Relaxed structures from a DFT study of these cases:
- the reaction O-H* + Ru(EtCp)2 → O-Ru(EtCp)* + EtCpH (Ru(EtCp)2 = bis(ethylcyclopentadienyl)ruthenium) on β-Si3N4(0001) with 6.0 OH and 6.0 NH per nm²
- bis(ethylcyclopentadienyl)ruthenium adsorbed on β-Si3N4(0001) with 6.0 OH and 6.0 NH per nm²

They can include metastable forms and reference structures, such as a clean host or a free molecule. Learned potentials proposed many of the starting structures, and made any amorphous part.

A slab (C14H54N60O9RuSi45), relaxed in r2SCAN+rVV10 with the first 60 atoms held:
183
Lattice="13.1581 0 0 -6.5791 11.3953 0 0 0 30" pbc="T T F"
H 10.907 0.976 6
H 6.859 1.361 6
H 1.971 1.461 6
H 4.328 4.775 6
H 0.28 5.159 6
H 8.55 5.26 6
H -2.251 8.573 6
H 6.859 8.958 6
H 1.971 9.058 6
H 4.546 1.866 6.36
H -0.657 2.727 6.36
H 9.268 3.005 6.359
H -2.033 5.664 6.36
H 5.922 6.525 6.36
H 2.69 6.803 6.359
H 4.546 9.463 6.36
H -0.657 10.323 6.36
H -3.89 10.602 6.359
N 8.772 0 7.197
Si 10.487 0.212 7.197
Si 7.731 1.378 7.197
Si 1.52 2.207 7.197
N -0.203 2.392 7.197
N 4.609 2.426 7.197
N 8.752 2.779 7.197
N 2.193 3.798 7.197
Si 3.908 4.011 7.197
Si 1.152 5.177 7.197
Si 8.099 6.006 7.197
N -1.97 6.225 7.197
N 6.376 6.19 7.197
N 2.173 6.577 7.197
N -4.386 7.597 7.197
Si -2.672 7.809 7.197
Si 7.731 8.975 7.197
Si 1.52 9.804 7.197
N -0.203 9.989 7.197
N 4.609 10.023 7.197
N -4.406 10.375 7.197
N 4.386 0 8.649
N 10.985 1.02 8.649
N 1.97 1.372 8.649
N 6.782 1.406 8.649
Si 5.059 1.591 8.649
Si -1.152 2.42 8.649
Si 9.251 3.586 8.649
N -2.193 3.798 8.649
N 4.406 4.818 8.649
N 0.203 5.205 8.649
N 8.549 5.171 8.649
Si -1.52 5.39 8.649
Si 5.427 6.218 8.649
Si 2.672 7.384 8.649
N 4.386 7.597 8.649
N -2.173 8.617 8.649
N 1.97 8.969 8.649
N 6.782 9.003 8.649
Si 5.059 9.188 8.649
Si -1.152 10.017 8.649
Si -3.908 11.183 8.649
N 8.772 0 10.118
Si 10.492 0.199 10.098
Si 7.74 1.39 10.098
Si 1.505 2.209 10.096
N -0.22 2.398 10.099
N 4.614 2.407 10.102
N 8.767 2.79 10.098
N 2.193 3.798 10.12
Si 3.914 3.995 10.098
Si 1.161 5.19 10.098
Si 8.083 6.008 10.097
N -1.965 6.208 10.1
N 6.357 6.196 10.1
N 2.186 6.59 10.101
N -4.387 7.597 10.117
Si -2.666 7.797 10.1
Si 7.74 8.988 10.098
Si 1.504 9.806 10.099
N -0.222 9.992 10.103
N 4.613 10.006 10.1
N -4.391 10.387 10.101
N 10.997 0.995 11.548
N 1.944 1.375 11.545
N 6.8 1.428 11.549
N 4.414 4.795 11.548
N 8.52 5.172 11.547
N 1.947 8.975 11.549
N 6.798 9.025 11.547
Si 5.08 1.587 11.569
Si -1.164 2.406 11.561
Si 9.246 3.605 11.56
N 0.222 5.227 11.55
Si -1.499 5.386 11.563
Si 5.412 6.205 11.562
Si 2.664 7.405 11.565
N -2.168 8.591 11.554
Si 5.078 9.185 11.564
Si -1.163 9.998 11.571
Si -3.912 11.2 11.565
N 4.388 -0.001 11.67
N -2.192 3.8 11.66
N 4.385 7.598 11.664
Si 10.472 0.223 13.015
Si 7.734 1.362 13.012
Si 1.538 2.221 13.006
N -0.165 2.422 12.966
N 4.572 2.452 12.969
N 8.762 2.735 12.966
Si 3.891 4.023 13.015
Si 1.152 5.16 13.018
Si 8.112 6.012 13.014
N -2.008 6.241 12.972
N 6.407 6.215 12.971
N 2.175 6.535 12.971
Si -2.692 7.813 13.018
Si 7.73 8.952 13.013
Si 1.537 9.816 13.017
N -0.163 10.002 12.969
N 4.572 10.043 12.971
N -4.403 10.329 12.972
N 8.775 0.001 13.138
N 2.194 3.801 13.148
N 8.766 7.591 13.129
H 9.531 2.643 13.629
H -0.47 3.133 13.63
H -2.474 5.62 13.634
H 2.94 6.452 13.64
H 6.11 6.937 13.628
H 4.106 9.423 13.633
H -3.638 10.234 13.641
H 4.14 1.835 13.657
H -0.499 10.652 13.677
H 1.875 0.43 14.219
H 11.847 1.399 14.249
H 8.451 4.234 14.244
H 5.262 5.224 14.223
O 10.928 1.092 14.32
O 6.789 1.319 14.334
O 2.06 1.381 14.302
O 4.35 4.897 14.316
O 0.17 5.116 14.322
O 8.637 5.184 14.318
H -0.558 5.754 14.251
H 1.861 8.055 14.286
O 6.75 8.907 14.319
O 2.073 9 14.327
H 6.028 9.552 14.255
H 6.074 1.968 14.364
O -2.304 8.658 14.353
H -1.388 8.94 14.458
H 4.447 0.056 15.14
H 0.362 11 16.119
C -1.886 11.087 16.128
H 2.665 2.962 16.228
H 5.412 3.442 16.221
H 1.975 0.311 16.44
H -4.65 9.948 16.385
C -0.569 10.836 16.638
H 1.393 4.978 16.933
H 3.122 5.341 16.875
C -4.334 10.805 16.995
C -2.845 10.766 17.143
C 5.276 3.084 17.232
C 2.677 3.26 17.279
C 2.359 4.753 17.389
Ru 5.04 0.998 17.809
H 1.898 2.674 17.776
C 4.005 2.922 17.874
H 7.368 2.76 17.964
C -0.713 10.374 17.98
C 6.306 2.74 18.158
H -6.162 10.876 18.152
C -2.105 10.334 18.29
C -5.088 10.784 18.318
H 2.334 5.074 18.433
H 0.094 10.107 18.645
H -4.917 9.853 18.861
H 1.812 0.216 18.956
C 4.268 2.48 19.211
H -2.531 10.029 19.233
C 5.682 2.366 19.385
H 3.518 2.27 19.959
H 6.188 2.052 20.285

A slab (H36N60O9Si45), relaxed in r2SCAN+rVV10 with the first 60 atoms held:
150
Lattice="13.1581 0 0 -6.5791 11.3953 0 0 0 30" pbc="T T F"
H 10.907 0.976 6
H 6.859 1.361 6
H 1.971 1.461 6
H 4.328 4.775 6
H 0.28 5.159 6
H 8.55 5.26 6
H -2.251 8.573 6
H 6.859 8.958 6
H 1.971 9.058 6
H 4.546 1.866 6.36
H -0.657 2.727 6.36
H 9.268 3.005 6.359
H -2.033 5.664 6.36
H 5.922 6.525 6.36
H 2.69 6.803 6.359
H 4.546 9.463 6.36
H -0.657 10.323 6.36
H -3.89 10.602 6.359
N 8.772 0 7.197
Si 10.487 0.212 7.197
Si 7.731 1.378 7.197
Si 1.52 2.207 7.197
N -0.203 2.392 7.197
N 4.609 2.426 7.197
N 8.752 2.779 7.197
N 2.193 3.798 7.197
Si 3.908 4.011 7.197
Si 1.152 5.177 7.197
Si 8.099 6.006 7.197
N -1.97 6.225 7.197
N 6.376 6.19 7.197
N 2.173 6.577 7.197
N -4.386 7.597 7.197
Si -2.672 7.809 7.197
Si 7.731 8.975 7.197
Si 1.52 9.804 7.197
N -0.203 9.989 7.197
N 4.609 10.023 7.197
N -4.406 10.375 7.197
N 4.386 0 8.649
N 10.985 1.02 8.649
N 1.97 1.372 8.649
N 6.782 1.406 8.649
Si 5.059 1.591 8.649
Si -1.152 2.42 8.649
Si 9.251 3.586 8.649
N -2.193 3.798 8.649
N 4.406 4.818 8.649
N 0.203 5.205 8.649
N 8.549 5.171 8.649
Si -1.52 5.39 8.649
Si 5.427 6.218 8.649
Si 2.672 7.384 8.649
N 4.386 7.597 8.649
N -2.173 8.617 8.649
N 1.97 8.969 8.649
N 6.782 9.003 8.649
Si 5.059 9.188 8.649
Si -1.152 10.017 8.649
Si -3.908 11.183 8.649
N 8.772 0.006 10.119
Si 10.492 0.202 10.097
Si 7.736 1.393 10.101
Si 1.504 2.21 10.098
N -0.221 2.396 10.099
N 4.613 2.406 10.101
N 8.763 2.793 10.1
N 2.195 3.797 10.115
Si 3.915 3.995 10.102
Si 1.16 5.185 10.097
Si 8.079 6.006 10.098
N -1.965 6.211 10.101
N 6.355 6.194 10.102
N 2.18 6.591 10.1
N 8.769 7.595 10.12
Si -2.67 7.797 10.099
Si 7.739 8.986 10.095
Si 1.514 9.809 10.099
N -0.216 9.986 10.101
N 4.617 10.011 10.096
N -4.394 10.385 10.096
N 10.996 1 11.547
N 1.939 1.372 11.547
N 0.213 5.193 11.54
N 8.518 5.172 11.55
N 1.993 8.997 11.547
N 6.798 9.022 11.545
N 6.796 1.428 11.552
Si 5.074 1.585 11.569
Si -1.163 2.41 11.563
Si 9.24 3.601 11.565
N 4.412 4.792 11.553
Si -1.498 5.384 11.561
Si 5.405 6.202 11.567
Si 2.662 7.401 11.565
N -2.182 8.601 11.556
Si 5.076 9.183 11.555
Si -1.156 9.999 11.567
Si -3.913 11.202 11.555
N 10.96 3.8 11.666
N 4.387 7.6 11.658
N -2.194 11.39 11.661
N 2.131 6.535 12.927
N -0.14 9.975 12.934
Si 10.474 0.228 13.01
Si 7.718 1.354 13.024
Si 1.535 2.214 13.016
N -0.172 2.412 12.974
N 4.558 2.447 12.965
N 8.752 2.732 12.969
Si 3.881 4.031 13.028
Si 1.149 5.159 13.012
Si 8.105 6.008 13.014
N -2.012 6.246 12.97
N 6.406 6.213 12.971
Si -2.693 7.817 13.004
Si 7.726 8.952 13.007
Si 1.543 9.814 13.001
N 4.583 10.048 12.966
N -4.406 10.328 12.96
N 2.184 3.793 13.148
N 8.777 0.006 13.15
N 8.765 7.589 13.151
H 4.112 1.825 13.638
H 9.524 2.635 13.628
H -0.467 3.14 13.626
H -2.479 5.617 13.622
H 6.088 6.909 13.644
H 4.111 9.414 13.609
H -3.627 10.25 13.611
H 2.564 6.825 13.796
H -0.605 10.261 13.786
H 1.852 0.422 14.218
H 11.848 1.409 14.232
H 8.457 4.23 14.237
H -0.533 5.788 14.244
H 6.026 9.566 14.226
O 10.936 1.084 14.323
O 6.766 1.345 14.346
O 2.047 1.369 14.317
H 6.031 1.973 14.269
O 4.359 4.852 14.35
O 0.166 5.119 14.318
H 5.274 5.16 14.275
O 8.635 5.183 14.321
O -2.223 8.721 14.304
O 6.757 8.932 14.322
O 2.096 8.96 14.303
H -2.685 8.488 15.115
H 2.113 9.474 15.116

A slab (C7H44N60O9RuSi45), relaxed in r2SCAN+rVV10 with the first 60 atoms held:
166
Lattice="13.1581 0 0 -6.5791 11.3953 0 0 0 30" pbc="T T F"
H 10.907 0.976 6
H 6.859 1.361 6
H 1.971 1.461 6
H 4.328 4.775 6
H 0.28 5.159 6
H 8.55 5.26 6
H -2.251 8.573 6
H 6.859 8.958 6
H 1.971 9.058 6
H 4.546 1.866 6.36
H -0.657 2.727 6.36
H 9.268 3.005 6.359
H -2.033 5.664 6.36
H 5.922 6.525 6.36
H 2.69 6.803 6.359
H 4.546 9.463 6.36
H -0.657 10.323 6.36
H -3.89 10.602 6.359
N 8.772 0 7.197
Si 10.487 0.212 7.197
Si 7.731 1.378 7.197
Si 1.52 2.207 7.197
N -0.203 2.392 7.197
N 4.609 2.426 7.197
N 8.752 2.779 7.197
N 2.193 3.798 7.197
Si 3.908 4.011 7.197
Si 1.152 5.177 7.197
Si 8.099 6.006 7.197
N -1.97 6.225 7.197
N 6.376 6.19 7.197
N 2.173 6.577 7.197
N -4.386 7.597 7.197
Si -2.672 7.809 7.197
Si 7.731 8.975 7.197
Si 1.52 9.804 7.197
N -0.203 9.989 7.197
N 4.609 10.023 7.197
N -4.406 10.375 7.197
N 4.386 0 8.649
N 10.985 1.02 8.649
N 1.97 1.372 8.649
N 6.782 1.406 8.649
Si 5.059 1.591 8.649
Si -1.152 2.42 8.649
Si 9.251 3.586 8.649
N -2.193 3.798 8.649
N 4.406 4.818 8.649
N 0.203 5.205 8.649
N 8.549 5.171 8.649
Si -1.52 5.39 8.649
Si 5.427 6.218 8.649
Si 2.672 7.384 8.649
N 4.386 7.597 8.649
N -2.173 8.617 8.649
N 1.97 8.969 8.649
N 6.782 9.003 8.649
Si 5.059 9.188 8.649
Si -1.152 10.017 8.649
Si -3.908 11.183 8.649
N 8.773 0.004 10.119
Si 10.493 0.201 10.099
Si 7.738 1.392 10.102
Si 1.504 2.209 10.099
N -0.221 2.401 10.1
N 4.614 2.406 10.102
N 8.767 2.791 10.1
N 2.193 3.798 10.123
Si 3.914 3.993 10.099
Si 1.16 5.19 10.099
Si 8.083 6.006 10.097
N -1.967 6.21 10.101
N 6.357 6.191 10.1
N 2.187 6.589 10.1
N 8.767 7.595 10.116
Si -2.672 7.798 10.1
Si 7.739 8.987 10.095
Si 1.51 9.809 10.097
N -0.217 9.991 10.099
N 4.615 10.008 10.098
N -4.398 10.389 10.098
N 8.521 5.17 11.549
N -2.188 8.601 11.548
N 1.984 8.988 11.539
N 6.796 9.027 11.546
N 11.003 0.995 11.55
N 1.938 1.375 11.552
N 6.8 1.428 11.555
Si 5.08 1.578 11.567
Si -1.164 2.411 11.562
Si 9.244 3.599 11.565
N 4.415 4.788 11.552
N 0.219 5.229 11.552
Si -1.503 5.395 11.568
Si 5.414 6.198 11.562
Si 2.669 7.408 11.559
Si 5.075 9.183 11.559
Si -1.161 9.993 11.564
Si -3.912 11.2 11.56
N -2.193 3.804 11.667
N 4.391 7.593 11.663
N -2.196 11.39 11.656
N -0.139 9.979 12.921
Si 10.476 0.224 13.018
Si 7.723 1.345 13.03
Si 1.535 2.218 13.018
N -0.169 2.429 12.972
N 4.563 2.438 12.97
N 8.759 2.726 12.968
Si 3.89 4.015 13.018
Si 1.153 5.164 13.017
Si 8.115 6.015 13.01
N 6.409 6.212 12.971
N -2.011 6.255 12.977
N 2.182 6.535 12.965
Si -2.681 7.84 13.029
Si 7.731 8.953 13.005
Si 1.54 9.814 13.01
N 4.574 10.036 12.976
N -4.404 10.333 12.972
N 8.784 -0.001 13.15
N 8.766 7.594 13.134
N 2.191 3.8 13.155
H 4.115 1.814 13.639
H 9.533 2.63 13.626
H -0.468 3.154 13.623
H -2.484 5.633 13.633
H 2.951 6.449 13.629
H 6.105 6.938 13.619
H 4.071 9.418 13.613
H -3.621 10.226 13.618
H -0.627 10.142 13.794
H 1.883 0.421 14.203
H 11.863 1.419 14.206
H 8.455 4.229 14.22
H 5.273 5.201 14.217
H -0.558 5.782 14.22
H 1.848 8.041 14.244
H 5.976 9.535 14.16
O 10.955 1.089 14.319
O 2.045 1.374 14.321
H 6.037 1.984 14.26
O 4.359 4.883 14.32
O 0.167 5.14 14.32
O 8.629 5.182 14.323
O -2.209 8.719 14.306
O 6.729 8.928 14.302
O 2.061 8.986 14.32
O 6.773 1.36 14.351
H 7.79 7.696 16.146
Ru -2.705 8.583 16.177
H -5.509 10.432 16.17
C -4.563 7.92 16.83
H -3.45 5.98 16.99
C -5.098 10.453 17.183
C -3.544 7.017 17.277
H -4.448 11.33 17.254
C -4.293 9.217 17.397
H 12.913 0.072 18.017
C -2.659 7.747 18.139
H 6.243 9.705 18.106
C -3.125 9.086 18.219
C 6.914 10.561 18.193
H -1.763 7.359 18.599
H -2.637 9.897 18.74
H -5.865 10.589 19.216

A slab (C7H44N60O9RuSi45), relaxed in r2SCAN+rVV10 with the first 60 atoms held:
166
Lattice="13.1581 0 0 -6.5791 11.3953 0 0 0 30" pbc="T T F"
H 10.907 0.976 6
H 6.859 1.361 6
H 1.971 1.461 6
H 4.328 4.775 6
H 0.28 5.159 6
H 8.55 5.26 6
H -2.251 8.573 6
H 6.859 8.958 6
H 1.971 9.058 6
H 4.546 1.866 6.36
H -0.657 2.727 6.36
H 9.268 3.005 6.359
H -2.033 5.664 6.36
H 5.922 6.525 6.36
H 2.69 6.803 6.359
H 4.546 9.463 6.36
H -0.657 10.323 6.36
H -3.89 10.602 6.359
N 8.772 0 7.197
Si 10.487 0.212 7.197
Si 7.731 1.378 7.197
Si 1.52 2.207 7.197
N -0.203 2.392 7.197
N 4.609 2.426 7.197
N 8.752 2.779 7.197
N 2.193 3.798 7.197
Si 3.908 4.011 7.197
Si 1.152 5.177 7.197
Si 8.099 6.006 7.197
N -1.97 6.225 7.197
N 6.376 6.19 7.197
N 2.173 6.577 7.197
N -4.386 7.597 7.197
Si -2.672 7.809 7.197
Si 7.731 8.975 7.197
Si 1.52 9.804 7.197
N -0.203 9.989 7.197
N 4.609 10.023 7.197
N -4.406 10.375 7.197
N 4.386 0 8.649
N 10.985 1.02 8.649
N 1.97 1.372 8.649
N 6.782 1.406 8.649
Si 5.059 1.591 8.649
Si -1.152 2.42 8.649
Si 9.251 3.586 8.649
N -2.193 3.798 8.649
N 4.406 4.818 8.649
N 0.203 5.205 8.649
N 8.549 5.171 8.649
Si -1.52 5.39 8.649
Si 5.427 6.218 8.649
Si 2.672 7.384 8.649
N 4.386 7.597 8.649
N -2.173 8.617 8.649
N 1.97 8.969 8.649
N 6.782 9.003 8.649
Si 5.059 9.188 8.649
Si -1.152 10.017 8.649
Si -3.908 11.183 8.649
N 8.773 0.006 10.115
Si 10.492 0.2 10.097
Si 7.736 1.392 10.104
Si 1.504 2.209 10.099
N -0.221 2.399 10.1
N 4.614 2.406 10.102
N 8.758 2.799 10.102
N 2.194 3.797 10.121
Si 3.915 3.993 10.099
Si 1.162 5.188 10.097
Si 8.08 6.003 10.104
N -1.968 6.209 10.096
N 6.356 6.19 10.102
N 2.186 6.589 10.099
N 8.765 7.594 10.144
Si -2.671 7.796 10.096
Si 7.737 8.989 10.098
Si 1.51 9.809 10.098
N -0.217 9.994 10.102
N 4.619 10.008 10.097
N -4.401 10.389 10.096
N 10.997 0.994 11.548
N 0.219 5.223 11.546
N -2.195 8.606 11.535
N 1.984 8.991 11.539
N 1.935 1.374 11.551
N 6.794 1.421 11.555
Si 5.075 1.578 11.568
Si -1.166 2.406 11.562
Si 9.244 3.603 11.566
N 4.417 4.787 11.553
N 8.522 5.184 11.566
Si -1.501 5.386 11.557
Si 5.412 6.198 11.563
Si 2.663 7.409 11.559
N 6.799 9.015 11.551
Si 5.071 9.177 11.555
Si -1.163 9.998 11.567
Si -3.916 11.201 11.558
N -2.201 11.391 11.649
N -2.194 3.8 11.661
N 4.387 7.59 11.66
N -2.019 6.253 12.947
N -0.162 9.944 12.938
Si 10.457 0.221 13.01
Si 7.713 1.344 13.034
Si 1.533 2.216 13.019
N -0.171 2.423 12.971
N 4.559 2.439 12.968
N 8.764 2.716 12.961
Si 3.886 4.014 13.019
Si 1.15 5.161 13.014
Si 8.106 6 13.047
N 6.409 6.23 12.972
N 2.174 6.534 12.961
Si -2.638 7.853 13.023
Si 7.71 8.97 13.029
Si 1.519 9.807 13.016
N 4.55 10.033 12.962
N -4.403 10.327 12.965
N 2.186 11.388 13.141
N 2.187 3.798 13.151
N -4.386 7.6 13.303
H 4.124 1.813 13.645
H 9.539 2.612 13.617
H -0.477 3.139 13.63
H -2.452 5.637 13.633
H 2.934 6.461 13.636
H 6.095 6.951 13.622
H 4.038 9.414 13.593
H -3.613 10.221 13.606
H -0.686 9.894 13.811
H 8.45 4.153 14.143
H 5.898 9.575 14.06
H 1.874 0.428 14.238
H 11.847 1.398 14.222
H 5.268 5.194 14.237
O 10.934 1.079 14.315
O 2.046 1.38 14.325
H 6.042 2.002 14.281
O 4.352 4.883 14.322
O 0.171 5.131 14.322
O 8.597 5.104 14.316
H -0.525 5.804 14.273
H 1.823 8.052 14.29
O -2.247 8.7 14.326
O 2.06 8.991 14.325
O 6.65 8.976 14.268
O 6.779 1.38 14.361
Ru -3.741 8.044 15.571
H 7.102 10.469 16.27
H 6.755 7.745 16.639
H -4.508 11.175 16.727
C 7.785 7.847 16.943
H 8.523 5.74 16.996
C -5.278 10.462 17.036
C 8.717 6.793 17.131
C -4.685 9.096 17.12
C -3.166 7.378 17.47
C -3.319 8.795 17.484
H -2.251 6.834 17.656
H -2.547 9.524 17.686
H 0.282 0.501 18.307
C -5.87 10.896 18.381
H 6.501 10.21 18.697
H -5.104 10.908 19.159

A slab (H36N60O9Si45), relaxed in r2SCAN+rVV10 with the first 60 atoms held:
150
Lattice="13.1581 0 0 -6.5791 11.3953 0 0 0 30" pbc="T T F"
H 10.907 0.976 6
H 6.859 1.361 6
H 1.971 1.461 6
H 4.328 4.775 6
H 0.28 5.159 6
H 8.55 5.26 6
H -2.251 8.573 6
H 6.859 8.958 6
H 1.971 9.058 6
H 4.546 1.866 6.36
H -0.657 2.727 6.36
H 9.269 3.005 6.359
H -2.033 5.664 6.36
H 5.922 6.525 6.36
H 2.689 6.803 6.359
H 4.546 9.463 6.36
H -0.657 10.323 6.36
H -3.89 10.602 6.359
N 8.772 0 7.197
Si 10.487 0.212 7.197
Si 7.731 1.379 7.197
Si 1.52 2.207 7.197
N -0.203 2.392 7.197
N 4.609 2.426 7.197
N 8.752 2.779 7.197
N 2.193 3.798 7.197
Si 3.908 4.011 7.197
Si 1.152 5.177 7.197
Si 8.099 6.006 7.197
N -1.97 6.225 7.197
N 6.376 6.191 7.197
N 2.173 6.577 7.197
N -4.386 7.597 7.197
Si -2.672 7.809 7.197
Si 7.731 8.975 7.197
Si 1.52 9.804 7.197
N -0.203 9.989 7.197
N 4.609 10.023 7.197
N -4.406 10.375 7.197
N 4.386 0 8.649
N 10.985 1.02 8.649
N 1.97 1.372 8.649
N 6.783 1.406 8.649
Si 5.059 1.591 8.649
Si -1.152 2.42 8.649
Si 9.251 3.586 8.649
N -2.193 3.799 8.649
N 4.406 4.818 8.649
N 0.203 5.205 8.649
N 8.549 5.171 8.649
Si -1.52 5.389 8.649
Si 5.427 6.218 8.649
Si 2.672 7.384 8.649
N 4.386 7.597 8.649
N -2.173 8.617 8.649
N 1.97 8.969 8.649
N 6.782 9.003 8.649
Si 5.059 9.188 8.649
Si -1.152 10.017 8.649
Si -3.908 11.183 8.649
N 8.773 0.003 10.116
Si 10.493 0.199 10.098
Si 7.738 1.391 10.101
Si 1.504 2.21 10.097
N -0.221 2.4 10.099
N 4.614 2.406 10.101
N 8.765 2.791 10.098
N 2.193 3.799 10.12
Si 3.915 3.994 10.098
Si 1.162 5.19 10.098
Si 8.082 6.005 10.098
N -1.965 6.21 10.101
N 6.357 6.193 10.101
N 2.187 6.59 10.099
N 8.769 7.594 10.121
Si -2.67 7.798 10.099
Si 7.738 8.986 10.096
Si 1.51 9.808 10.097
N -0.219 9.988 10.1
N 4.617 10.007 10.099
N -4.396 10.386 10.097
N 11 0.995 11.548
N 1.941 1.376 11.547
N 0.22 5.228 11.549
N 8.52 5.17 11.549
N 1.977 8.986 11.54
N 6.797 9.02 11.546
N 6.799 1.426 11.552
Si 5.08 1.58 11.567
Si -1.164 2.407 11.562
Si 9.243 3.597 11.564
N 4.415 4.789 11.55
Si -1.499 5.386 11.563
Si 5.412 6.199 11.563
Si 2.668 7.407 11.561
N -2.182 8.6 11.557
Si 5.075 9.184 11.563
Si -1.156 10 11.568
Si -3.914 11.202 11.556
N -2.194 3.801 11.664
N 4.389 7.594 11.664
N -2.196 11.39 11.659
N -0.141 9.977 12.93
Si 10.475 0.223 13.017
Si 7.724 1.344 13.027
Si 1.536 2.218 13.014
N -0.166 2.422 12.968
N 4.563 2.441 12.968
N 8.758 2.724 12.966
Si 3.89 4.016 13.017
Si 1.154 5.16 13.015
Si 8.108 6.005 13.013
N -2.015 6.243 12.974
N 6.407 6.21 12.972
N 2.179 6.532 12.963
Si -2.695 7.818 13.005
Si 7.726 8.952 13.009
Si 1.543 9.812 13.012
N 4.581 10.043 12.974
N -4.409 10.329 12.961
N 2.191 3.798 13.147
N 8.764 7.587 13.147
N 2.203 11.392 13.142
H 4.122 1.818 13.643
H 9.528 2.63 13.628
H -0.471 3.137 13.629
H -2.498 5.614 13.616
H 2.94 6.458 13.637
H 6.101 6.922 13.634
H 4.104 9.424 13.63
H -3.632 10.255 13.616
H -0.6 10.244 13.793
H 1.851 0.434 14.232
H 11.852 1.404 14.241
H 8.461 4.228 14.243
H -0.56 5.768 14.218
H 6.026 9.551 14.248
O 10.936 1.093 14.319
O 6.772 1.344 14.346
O 2.051 1.38 14.318
H 6.046 1.982 14.276
O 4.346 4.882 14.324
O 0.166 5.129 14.314
H 5.264 5.187 14.253
O 8.641 5.181 14.319
H 1.838 8.054 14.282
O -2.218 8.721 14.3
O 6.759 8.918 14.324
O 2.074 8.993 14.322
H -2.647 8.477 15.125

A slab (C7H44N60O9RuSi45), relaxed in r2SCAN+rVV10 with the first 60 atoms held:
166
Lattice="13.1581 0 0 -6.5791 11.3953 0 0 0 30" pbc="T T F"
H 10.907 0.976 6
H 6.859 1.361 6
H 1.971 1.461 6
H 4.328 4.775 6
H 0.28 5.159 6
H 8.55 5.26 6
H -2.251 8.573 6
H 6.859 8.958 6
H 1.971 9.058 6
H 4.546 1.866 6.36
H -0.657 2.727 6.36
H 9.269 3.005 6.359
H -2.033 5.664 6.36
H 5.922 6.525 6.36
H 2.689 6.803 6.359
H 4.546 9.463 6.36
H -0.657 10.323 6.36
H -3.89 10.602 6.359
N 8.772 0 7.197
Si 10.487 0.212 7.197
Si 7.731 1.379 7.197
Si 1.52 2.207 7.197
N -0.203 2.392 7.197
N 4.609 2.426 7.197
N 8.752 2.779 7.197
N 2.193 3.798 7.197
Si 3.908 4.011 7.197
Si 1.152 5.177 7.197
Si 8.099 6.006 7.197
N -1.97 6.225 7.197
N 6.376 6.191 7.197
N 2.173 6.577 7.197
N -4.386 7.597 7.197
Si -2.672 7.809 7.197
Si 7.731 8.975 7.197
Si 1.52 9.804 7.197
N -0.203 9.989 7.197
N 4.609 10.023 7.197
N -4.406 10.375 7.197
N 4.386 0 8.649
N 10.985 1.02 8.649
N 1.97 1.372 8.649
N 6.783 1.406 8.649
Si 5.059 1.591 8.649
Si -1.152 2.42 8.649
Si 9.251 3.586 8.649
N -2.193 3.799 8.649
N 4.406 4.818 8.649
N 0.203 5.205 8.649
N 8.549 5.171 8.649
Si -1.52 5.389 8.649
Si 5.427 6.218 8.649
Si 2.672 7.384 8.649
N 4.386 7.597 8.649
N -2.173 8.617 8.649
N 1.97 8.969 8.649
N 6.782 9.003 8.649
Si 5.059 9.188 8.649
Si -1.152 10.017 8.649
Si -3.908 11.183 8.649
N 8.774 0.004 10.118
Si 10.493 0.2 10.098
Si 7.739 1.392 10.101
Si 1.504 2.209 10.097
N -0.221 2.401 10.098
N 4.614 2.405 10.102
N 8.766 2.791 10.099
N 2.193 3.798 10.124
Si 3.915 3.993 10.099
Si 1.161 5.19 10.099
Si 8.082 6.006 10.097
N -1.965 6.21 10.1
N 6.357 6.192 10.1
N 2.187 6.589 10.099
N 8.767 7.595 10.117
Si -2.671 7.798 10.101
Si 7.739 8.987 10.096
Si 1.51 9.808 10.097
N -0.217 9.99 10.099
N 4.616 10.007 10.099
N -4.396 10.388 10.097
N 11.004 0.994 11.549
N 1.938 1.374 11.55
N 8.519 5.172 11.549
N 1.981 8.987 11.539
N 6.798 9.028 11.549
N 6.801 1.429 11.554
Si 5.082 1.577 11.566
Si -1.167 2.412 11.559
Si 9.243 3.602 11.563
N 4.417 4.786 11.554
N 0.221 5.229 11.552
Si -1.502 5.394 11.566
Si 5.414 6.198 11.563
Si 2.669 7.407 11.559
N -2.186 8.599 11.551
Si 5.076 9.182 11.56
Si -1.16 9.992 11.564
Si -3.909 11.2 11.556
N -2.195 3.805 11.662
N 4.391 7.593 11.662
N -2.193 11.389 11.654
N -0.139 9.983 12.922
Si 10.478 0.223 13.017
Si 7.728 1.346 13.026
Si 1.529 2.218 13.013
N -0.172 2.437 12.966
N 4.561 2.433 12.97
N 8.764 2.725 12.965
Si 3.891 4.011 13.021
Si 1.155 5.163 13.017
Si 8.115 6.016 13.013
N 6.409 6.216 12.973
N -2.011 6.25 12.977
N 2.184 6.532 12.964
Si -2.68 7.835 13.032
Si 7.734 8.955 13.011
Si 1.541 9.814 13.01
N 4.57 10.034 12.974
N -4.396 10.332 12.968
N 8.767 7.595 13.138
N 2.206 11.394 13.149
N 2.191 3.796 13.161
H 4.115 1.807 13.641
H 9.536 2.632 13.624
H -0.472 3.161 13.618
H -2.485 5.627 13.631
H 2.95 6.453 13.631
H 6.105 6.94 13.623
H 4.073 9.415 13.616
H -3.621 10.235 13.626
H -0.62 10.174 13.792
H 1.882 0.395 14.135
H 11.863 1.419 14.209
H 8.458 4.227 14.221
H 5.275 5.198 14.219
H -0.558 5.778 14.219
H 5.987 9.551 14.173
O 10.955 1.087 14.318
O 2.015 1.347 14.308
O 6.781 1.362 14.35
H 6.046 1.989 14.261
O 4.364 4.875 14.324
O 0.17 5.14 14.32
O 8.632 5.18 14.319
H 1.838 8.046 14.259
O -2.201 8.688 14.322
O 6.738 8.942 14.31
O 2.06 8.988 14.323
H 4.707 0.805 15.839
Ru -2.713 9.11 16.135
H -4.663 11.152 16.42
H 7.709 8.573 16.52
H 3.354 1.682 16.562
C 4.363 1.312 16.744
H 5.014 2.171 16.914
C -4.595 8.992 17.03
C -4.174 10.361 16.969
C -2.966 10.503 17.736
C -3.64 8.285 17.833
C 4.416 0.353 17.927
H -3.647 7.224 18.034
H 5.451 0.069 18.134
C -2.653 9.218 18.27
H 4.05 0.859 18.829
H -1.768 8.982 18.842
